Relaxed structures from a DFT study of the fcc Ir(111) / 2 atomic planes of rock-salt TiN(001) / fcc Ir(111) junction

They can include metastable forms and reference structures, such as a clean host or a free molecule. Learned potentials proposed many of the starting structures, and made any amorphous part.

The stack (Ir158N22Ti22), relaxed in r2SCAN under constraints:
202
Lattice="9.6897 0 0 2.9572 10.4357 0 0 0 39" pbc="T T F"
Ir 0.13 0.075 6.5
Ir 2.737 0.727 6.5
Ir 5.344 1.379 6.5
Ir 7.952 2.032 6.5
Ir 0.869 2.684 6.5
Ir 3.476 3.336 6.5
Ir 6.084 3.988 6.5
Ir 8.691 4.641 6.5
Ir 1.608 5.293 6.5
Ir 4.216 5.945 6.5
Ir 6.823 6.597 6.5
Ir 9.43 7.249 6.5
Ir 2.348 7.902 6.5
Ir 4.955 8.554 6.5
Ir 7.562 9.206 6.5
Ir 10.17 9.858 6.5
Ir 4.231 0.289 8.727
Ir 6.838 0.941 8.727
Ir 9.445 1.593 8.727
Ir 2.363 2.245 8.727
Ir 4.97 2.898 8.727
Ir 7.577 3.55 8.727
Ir 10.185 4.202 8.727
Ir 3.102 4.854 8.727
Ir 5.709 5.507 8.727
Ir 8.317 6.159 8.727
Ir 10.924 6.811 8.727
Ir 3.842 7.463 8.727
Ir 6.449 8.115 8.727
Ir 9.056 8.768 8.727
Ir 11.663 9.42 8.727
Ir 4.581 10.072 8.727
Ir 1.25 1.143 10.941
Ir 6.458 2.439 10.93
Ir 9.069 3.089 10.917
Ir 1.992 3.753 10.93
Ir 4.587 4.414 10.929
Ir 7.197 5.071 10.9
Ir 9.824 5.73 10.899
Ir 2.731 6.387 10.909
Ir 5.331 7.036 10.924
Ir 7.946 7.689 10.923
Ir 8.335 0.501 10.956
Ir 3.851 1.803 10.95
Ir 10.556 8.336 10.958
Ir 3.472 8.982 10.968
Ir 6.077 9.636 10.964
Ir 8.679 10.29 10.956
Ir 8.71 4.631 13.039
Ir 0.887 2.654 13.149
Ir 6.084 3.973 13.086
Ir 1.653 5.285 13.102
Ir 4.183 5.937 13.123
Ir 6.823 6.596 13.086
Ir 9.45 7.214 13.145
Ir 0.127 0.074 13.215
Ir 2.725 0.728 13.197
Ir 5.335 1.393 13.196
Ir 7.94 2.003 13.194
Ir 3.483 3.346 13.196
Ir 2.362 7.849 13.241
Ir 4.972 8.521 13.248
Ir 7.574 9.188 13.169
Ir 10.182 9.849 13.181
Ir 10.217 4.212 15.17
Ir 5.703 5.525 15.181
Ir 7.612 3.585 15.267
Ir 8.312 6.125 15.276
Ir 4.233 0.336 15.353
Ir 9.058 8.752 15.352
Ir 11.632 9.424 15.399
Ir 4.582 10.1 15.407
Ir 2.355 2.283 15.546
Ir 4.96 3.046 15.462
Ir 10.936 6.73 15.533
Ir 6.776 0.953 15.623
Ir 9.421 1.578 15.645
Ir 3.862 7.446 15.571
Ir 6.489 8.13 15.591
Ti 3.21 4.919 17.275
N 5.098 3.813 17.537
Ti 9.812 3.869 17.537
Ti 6.285 5.913 17.535
Ti 4.067 1.909 17.612
N 2.232 2.901 17.591
Ti 6.976 2.92 17.61
N 10.969 5.952 17.563
N 4.117 6.84 17.618
Ti 9.124 6.888 17.604
N 7.042 7.777 17.747
Ti 2.254 7.869 17.724
Ti 8.05 9.618 17.666
Ti 8.106 0.091 17.821
Ti 1.264 0.979 17.791
N 6.184 1.05 17.768
N 9.031 1.995 17.763
N 8.046 4.895 17.82
Ti 5.077 8.744 17.777
N 3.132 0.099 18.021
N 10.03 8.716 18.009
N 3.227 9.633 18.236
N 3.191 4.876 19.287
N 10.019 3.974 19.502
N 6.078 5.793 19.514
Ti 2.197 3.095 19.732
Ti 5.044 3.982 19.702
Ti 11.031 5.765 19.746
N 8.061 9.614 19.703
N 4.12 2.078 19.76
N 6.966 3.024 19.755
Ti 4.165 6.64 19.799
N 9.065 6.732 19.776
N 1.229 1.172 19.932
Ti 6.174 1.154 19.913
Ti 9.083 2.165 19.911
Ti 8.058 4.891 19.857
Ti 6.984 7.621 19.92
N 2.301 7.669 19.905
Ti 3.338 0.205 19.986
N 8.052 0.26 19.986
N 5.139 8.557 19.96
Ti 9.822 8.596 19.988
Ti 3.208 9.59 20.248
Ir 3.73 2.495 21.878
Ir 6.375 3.12 21.9
Ir 9.619 6.379 21.932
Ir 1.106 1.79 21.977
Ir 2.557 7.063 21.952
Ir 5.172 7.779 21.99
Ir 8.19 1.027 22.061
Ir 1.836 4.408 22.116
Ir 4.476 5.085 22.125
Ir 8.918 3.737 22.17
Ir 7.05 5.757 22.171
Ir 7.796 8.384 22.248
Ir 5.538 0.488 22.257
Ir 10.405 8.983 22.342
Ir 5.891 10.297 22.353
Ir 9.667 0.727 24.327
Ir 5.211 2.07 24.328
Ir 7.815 2.68 24.326
Ir 10.426 3.345 24.326
Ir 3.334 3.999 24.308
Ir 5.926 4.66 24.342
Ir 11.136 5.988 24.275
Ir 4.056 6.659 24.282
Ir 7.066 0.1 24.437
Ir 2.574 1.419 24.373
Ir 8.534 5.321 24.354
Ir 6.658 7.295 24.378
Ir 9.285 7.912 24.436
Ir 11.925 8.572 24.399
Ir 4.765 9.224 24.421
Ir 7.398 9.878 24.484
Ir 1.469 0.321 26.592
Ir 4.082 0.984 26.606
Ir 6.692 1.634 26.592
Ir 9.299 2.27 26.572
Ir 2.211 2.931 26.581
Ir 4.816 3.573 26.566
Ir 7.429 4.219 26.567
Ir 10.031 4.873 26.559
Ir 2.946 5.527 26.555
Ir 5.552 6.173 26.564
Ir 8.162 6.82 26.599
Ir 10.777 7.473 26.599
Ir 3.687 8.122 26.613
Ir 6.284 8.779 26.623
Ir 8.91 9.438 26.622
Ir 11.521 10.095 26.593
Ir 5.573 0.524 28.795
Ir 8.18 1.176 28.795
Ir 1.098 1.828 28.795
Ir 3.705 2.48 28.795
Ir 6.313 3.133 28.795
Ir 8.92 3.785 28.795
Ir 1.837 4.437 28.795
Ir 4.445 5.089 28.795
Ir 7.052 5.741 28.795
Ir 9.659 6.394 28.795
Ir 2.577 7.046 28.795
Ir 5.184 7.698 28.795
Ir 7.791 8.35 28.795
Ir 10.398 9.003 28.795
Ir 3.316 9.655 28.795
Ir 5.923 10.307 28.795
Ir 7.067 0.085 31.022
Ir 9.674 0.737 31.022
Ir 2.592 1.39 31.022
Ir 5.199 2.042 31.022
Ir 7.806 2.694 31.022
Ir 10.414 3.346 31.022
Ir 3.331 3.999 31.022
Ir 5.938 4.651 31.022
Ir 8.546 5.303 31.022
Ir 11.153 5.955 31.022
Ir 4.07 6.607 31.022
Ir 6.678 7.26 31.022
Ir 9.285 7.912 31.022
Ir 11.892 8.564 31.022
Ir 4.81 9.216 31.022
Ir 7.417 9.869 31.022

The stack (Ir158N22Ti22), relaxed in r2SCAN under constraints:
202
Lattice="9.6897 0 0 2.9572 10.4357 0 0 0 39" pbc="T T F"
Ir 4.089 0.236 6.5
Ir 6.696 0.888 6.5
Ir 9.303 1.54 6.5
Ir 2.221 2.192 6.5
Ir 4.828 2.844 6.5
Ir 7.435 3.497 6.5
Ir 10.043 4.149 6.5
Ir 2.96 4.801 6.5
Ir 5.568 5.453 6.5
Ir 8.175 6.106 6.5
Ir 10.782 6.758 6.5
Ir 3.7 7.41 6.5
Ir 6.307 8.062 6.5
Ir 8.914 8.715 6.5
Ir 11.521 9.367 6.5
Ir 4.439 10.019 6.5
Ir 8.19 0.449 8.727
Ir 1.107 1.102 8.727
Ir 3.715 1.754 8.727
Ir 6.322 2.406 8.727
Ir 8.929 3.058 8.727
Ir 1.847 3.71 8.727
Ir 4.454 4.363 8.727
Ir 7.061 5.015 8.727
Ir 9.669 5.667 8.727
Ir 2.586 6.319 8.727
Ir 5.193 6.972 8.727
Ir 7.801 7.624 8.727
Ir 10.408 8.276 8.727
Ir 3.325 8.928 8.727
Ir 5.933 9.581 8.727
Ir 8.54 10.233 8.727
Ir 7.818 1.959 10.948
Ir 10.419 2.607 10.94
Ir 3.332 3.256 10.925
Ir 5.945 3.906 10.917
Ir 8.555 4.557 10.922
Ir 11.158 5.219 10.919
Ir 4.079 5.884 10.917
Ir 6.689 6.545 10.909
Ir 9.298 7.2 10.9
Ir 11.906 7.859 10.908
Ir 4.822 8.509 10.929
Ir 7.425 9.153 10.942
Ir 9.689 0.015 10.979
Ir 2.597 0.665 10.981
Ir 5.201 1.315 10.961
Ir 10.036 9.799 10.969
Ir 2.971 4.772 13.107
Ir 5.581 5.438 13.076
Ir 8.191 6.095 13.069
Ir 10.792 6.766 13.066
Ir 3.699 7.417 13.092
Ir 6.304 8.059 13.13
Ir 4.096 0.219 13.197
Ir 6.716 0.873 13.174
Ir 9.308 1.547 13.227
Ir 2.202 2.201 13.222
Ir 4.818 2.84 13.16
Ir 7.435 3.472 13.155
Ir 10.05 4.12 13.155
Ir 8.926 8.686 13.193
Ir 11.537 9.333 13.275
Ir 4.458 9.994 13.301
Ir 9.683 5.688 15.204
Ir 2.59 6.308 15.2
Ir 5.189 6.955 15.249
Ir 7.059 5.03 15.277
Ir 8.166 0.477 15.422
Ir 1.105 1.16 15.437
Ir 3.746 1.812 15.412
Ir 6.333 2.404 15.429
Ir 4.485 4.363 15.353
Ir 7.789 7.595 15.359
Ir 8.523 10.257 15.39
Ir 10.391 8.25 15.635
Ir 8.896 3.068 15.706
Ir 1.846 3.761 15.663
Ir 3.335 8.954 15.676
Ir 5.955 9.609 15.669
Ti 9.122 5.515 17.596
Ti 2.702 6.592 17.604
Ti 4.552 0.851 17.722
Ti 3.56 3.559 17.734
N 1.693 4.49 17.721
Ti 6.287 4.524 17.678
Ti 5.644 7.514 17.66
N 10.373 7.603 17.696
Ti 8.524 8.565 17.662
Ti 10.398 2.615 17.845
N 8.403 3.628 17.831
N 3.567 8.48 17.781
Ti 11.356 9.542 17.8
Ti 4.532 10.377 17.834
Ti 7.437 1.779 17.85
N 4.526 5.527 17.9
N 7.417 6.53 17.893
N 6.479 9.418 17.852
N 2.589 1.733 18.143
N 9.423 10.392 18.103
N 5.501 2.698 18.196
N 9.37 0.856 18.304
N 9.409 5.607 19.558
N 2.581 6.519 19.577
N 5.524 7.458 19.675
Ti 1.602 4.705 19.845
Ti 10.408 7.405 19.786
N 6.385 4.681 19.932
Ti 4.468 5.622 19.919
Ti 7.447 6.525 19.936
Ti 3.584 8.341 19.929
N 8.499 8.384 19.86
N 10.324 2.813 20.027
N 3.543 3.696 19.992
Ti 8.475 3.807 19.996
Ti 6.426 9.256 19.975
N 11.396 9.333 19.981
N 4.571 10.223 20.034
N 4.51 0.784 20.141
Ti 2.722 1.807 20.102
N 7.455 1.902 20.146
Ti 9.318 10.239 20.094
Ti 5.569 2.815 20.208
Ti 9.364 0.832 20.302
Ir 10.21 3.545 22.044
Ir 9.069 8.151 22.003
Ir 3.179 4.227 22.056
Ir 5.821 4.899 22.09
Ir 11.689 8.844 22.057
Ir 4.616 9.556 22.094
Ir 7.6 2.791 22.209
Ir 10.959 6.203 22.199
Ir 3.897 6.906 22.234
Ir 6.484 7.602 22.193
Ir 7.273 10.3 22.17
Ir 8.36 5.551 22.251
Ir 6.939 0.352 22.407
Ir 2.281 1.641 22.446
Ir 3.557 2.709 24.428
Ir 6.12 3.346 24.398
Ir 8.739 3.973 24.381
Ir 1.67 4.636 24.365
Ir 4.279 5.29 24.356
Ir 6.878 5.96 24.417
Ir 9.483 6.636 24.401
Ir 2.391 7.288 24.392
Ir 4.995 7.955 24.411
Ir 7.603 8.609 24.383
Ir 10.219 9.224 24.426
Ir 3.131 9.899 24.392
Ir 2.801 0.112 24.451
Ir 5.405 0.788 24.482
Ir 8.031 1.418 24.507
Ir 0.872 2.062 24.503
Ir 4.638 3.813 26.643
Ir 7.246 4.465 26.636
Ir 9.858 5.112 26.623
Ir 2.778 5.762 26.617
Ir 5.383 6.413 26.618
Ir 7.992 7.068 26.628
Ir 10.597 7.713 26.637
Ir 3.509 8.365 26.633
Ir 6.117 9.016 26.648
Ir 8.718 9.663 26.646
Ir 1.289 0.538 26.655
Ir 3.898 1.202 26.662
Ir 6.51 1.856 26.67
Ir 9.113 2.517 26.682
Ir 2.034 3.162 26.654
Ir 11.331 10.31 26.657
Ir 6.882 0.331 28.851
Ir 9.489 0.983 28.851
Ir 2.407 1.636 28.851
Ir 5.014 2.288 28.851
Ir 7.622 2.94 28.851
Ir 10.229 3.592 28.851
Ir 3.146 4.245 28.851
Ir 5.754 4.897 28.851
Ir 8.361 5.549 28.851
Ir 10.968 6.201 28.851
Ir 3.886 6.854 28.851
Ir 6.493 7.506 28.851
Ir 9.1 8.158 28.851
Ir 11.707 8.81 28.851
Ir 4.625 9.462 28.851
Ir 7.232 10.115 28.851
Ir 2.781 0.117 31.078
Ir 5.389 0.77 31.078
Ir 7.996 1.422 31.078
Ir 0.913 2.074 31.078
Ir 3.521 2.726 31.078
Ir 6.128 3.379 31.078
Ir 8.735 4.031 31.078
Ir 1.653 4.683 31.078
Ir 4.26 5.335 31.078
Ir 6.867 5.988 31.078
Ir 9.474 6.64 31.078
Ir 2.392 7.292 31.078
Ir 4.999 7.944 31.078
Ir 7.606 8.596 31.078
Ir 10.214 9.249 31.078
Ir 3.131 9.901 31.078

One of the parted halves (Ir80N22Ti22), relaxed in r2SCAN with the first 32 atoms held:
124
Lattice="9.6897 0 0 2.9572 10.4357 0 0 0 39" pbc="T T F"
Ir 4.089 0.236 6.5
Ir 6.696 0.888 6.5
Ir 9.303 1.54 6.5
Ir 2.221 2.192 6.5
Ir 4.828 2.844 6.5
Ir 7.435 3.497 6.5
Ir 10.043 4.149 6.5
Ir 2.96 4.801 6.5
Ir 5.568 5.453 6.5
Ir 8.175 6.106 6.5
Ir 10.782 6.758 6.5
Ir 3.7 7.41 6.5
Ir 6.307 8.062 6.5
Ir 8.914 8.715 6.5
Ir 11.521 9.367 6.5
Ir 4.439 10.019 6.5
Ir 8.19 0.449 8.727
Ir 1.107 1.102 8.727
Ir 3.715 1.754 8.727
Ir 6.322 2.406 8.727
Ir 8.929 3.058 8.727
Ir 1.847 3.71 8.727
Ir 4.454 4.363 8.727
Ir 7.061 5.015 8.727
Ir 9.669 5.667 8.727
Ir 2.586 6.319 8.727
Ir 5.193 6.972 8.727
Ir 7.801 7.624 8.727
Ir 10.408 8.276 8.727
Ir 3.325 8.928 8.727
Ir 5.933 9.581 8.727
Ir 8.54 10.233 8.727
Ir 9.684 0.022 10.945
Ir 2.597 0.666 10.947
Ir 3.335 3.26 10.942
Ir 5.946 3.915 10.923
Ir 8.552 4.564 10.912
Ir 11.157 5.22 10.907
Ir 4.078 5.876 10.906
Ir 6.688 6.53 10.911
Ir 9.297 7.189 10.92
Ir 11.906 7.851 10.932
Ir 4.824 8.508 10.936
Ir 7.432 9.157 10.931
Ir 10.041 9.806 10.933
Ir 5.21 1.312 10.957
Ir 7.819 1.955 10.974
Ir 10.419 2.604 10.966
Ir 7.441 3.485 13.143
Ir 10.042 4.137 13.135
Ir 2.956 4.8 13.126
Ir 5.563 5.444 13.127
Ir 8.176 6.089 13.12
Ir 10.792 6.739 13.111
Ir 3.724 7.394 13.114
Ir 6.339 8.046 13.118
Ir 8.94 8.708 13.137
Ir 4.088 0.221 13.181
Ir 6.704 0.86 13.227
Ir 2.222 2.175 13.205
Ir 4.831 2.841 13.152
Ir 11.537 9.358 13.167
Ir 4.441 10.009 13.188
Ir 9.312 1.498 13.304
Ir 5.212 6.995 15.345
Ir 3.69 1.762 15.424
Ir 6.28 2.444 15.384
Ir 8.907 3.117 15.386
Ir 1.843 3.772 15.364
Ir 4.446 4.38 15.367
Ir 7.049 4.996 15.362
Ir 9.663 5.651 15.356
Ir 2.602 6.331 15.351
Ir 7.815 7.624 15.352
Ir 10.419 8.242 15.355
Ir 3.342 8.896 15.379
Ir 5.963 9.567 15.391
Ir 8.554 10.251 15.46
Ir 8.183 0.48 15.724
Ir 1.103 1.133 15.737
Ti 10.991 5.958 17.646
Ti 3.252 0.264 17.7
Ti 6.111 1.23 17.711
Ti 2.372 3.136 17.708
Ti 5.308 4.068 17.699
Ti 8.173 5.013 17.67
Ti 4.116 6.906 17.656
Ti 6.978 7.852 17.69
Ti 9.914 8.784 17.705
Ti 3.248 9.72 17.741
Ti 9.05 2.207 17.757
N 8.039 0.26 17.965
N 1.304 1.223 17.959
N 4.253 2.197 18.106
N 7.169 3.138 18.129
N 10.067 4.073 18.13
N 3.251 5.014 18.132
N 6.141 5.962 18.134
N 9.037 6.907 18.132
N 2.228 7.848 18.128
N 5.124 8.784 18.127
N 8.046 9.724 18.106
Ti 8.04 0.261 19.865
Ti 1.305 1.218 19.861
N 3.201 0.273 20.038
N 6.14 1.213 20.036
Ti 4.229 2.182 19.956
N 9.057 2.157 20.013
Ti 7.148 3.136 19.97
Ti 10.061 4.079 19.964
Ti 3.255 5.028 19.968
Ti 6.142 5.963 19.971
Ti 9.035 6.895 19.968
Ti 2.236 7.842 19.962
Ti 5.148 8.788 19.967
Ti 8.067 9.739 19.957
N 3.24 9.767 20.018
N 2.278 3.105 20.053
N 5.192 4.064 20.091
N 8.097 5.014 20.099
N 10.991 5.961 20.102
N 4.196 6.908 20.101
N 7.101 7.858 20.092
N 10.018 8.816 20.056

One of the parted halves (Ir80), relaxed in r2SCAN with the first 32 atoms held:
80
Lattice="9.6897 0 0 2.9572 10.4357 0 0 0 39" pbc="T T F"
Ir 2.227 0.599 29.079
Ir 4.834 1.252 29.079
Ir 7.442 1.904 29.079
Ir 10.049 2.556 29.079
Ir 2.966 3.208 29.079
Ir 5.574 3.861 29.079
Ir 8.181 4.513 29.079
Ir 10.788 5.165 29.079
Ir 3.706 5.817 29.079
Ir 6.313 6.47 29.079
Ir 8.92 7.122 29.079
Ir 11.527 7.774 29.079
Ir 4.445 8.426 29.079
Ir 7.052 9.078 29.079
Ir 9.66 9.731 29.079
Ir 12.267 10.383 29.079
Ir 7.816 0.386 31.306
Ir 0.733 1.038 31.306
Ir 3.341 1.69 31.306
Ir 5.948 2.342 31.306
Ir 8.555 2.995 31.306
Ir 1.473 3.647 31.306
Ir 4.08 4.299 31.306
Ir 6.687 4.951 31.306
Ir 9.294 5.604 31.306
Ir 2.212 6.256 31.306
Ir 4.819 6.908 31.306
Ir 7.426 7.56 31.306
Ir 10.034 8.212 31.306
Ir 2.951 8.865 31.306
Ir 5.559 9.517 31.306
Ir 8.166 10.169 31.306
Ir 2.233 0.589 22.459
Ir 4.84 1.241 22.458
Ir 7.448 1.893 22.459
Ir 10.055 2.546 22.459
Ir 2.973 3.198 22.46
Ir 5.58 3.85 22.46
Ir 8.187 4.502 22.46
Ir 10.794 5.155 22.46
Ir 3.712 5.806 22.46
Ir 6.319 6.459 22.461
Ir 8.926 7.111 22.46
Ir 11.534 7.763 22.46
Ir 4.451 8.415 22.459
Ir 7.059 9.068 22.458
Ir 9.666 9.72 22.459
Ir 12.273 10.372 22.459
Ir 7.821 0.375 24.64
Ir 0.738 1.028 24.639
Ir 3.346 1.679 24.64
Ir 5.953 2.332 24.64
Ir 8.56 2.984 24.64
Ir 1.478 3.637 24.64
Ir 4.085 4.288 24.641
Ir 6.692 4.941 24.642
Ir 9.299 5.593 24.641
Ir 2.217 6.246 24.641
Ir 4.824 6.898 24.64
Ir 7.431 7.55 24.641
Ir 10.039 8.202 24.64
Ir 2.956 8.855 24.64
Ir 5.563 9.507 24.639
Ir 8.171 10.159 24.639
Ir 3.72 0.161 26.864
Ir 6.328 0.813 26.863
Ir 8.935 1.466 26.864
Ir 1.852 2.118 26.864
Ir 4.46 2.77 26.864
Ir 7.067 3.422 26.864
Ir 9.674 4.074 26.864
Ir 2.592 4.727 26.864
Ir 5.199 5.379 26.864
Ir 7.806 6.031 26.864
Ir 10.413 6.683 26.864
Ir 3.331 7.336 26.864
Ir 5.938 7.988 26.864
Ir 8.545 8.64 26.864
Ir 11.153 9.292 26.864
Ir 4.07 9.944 26.863
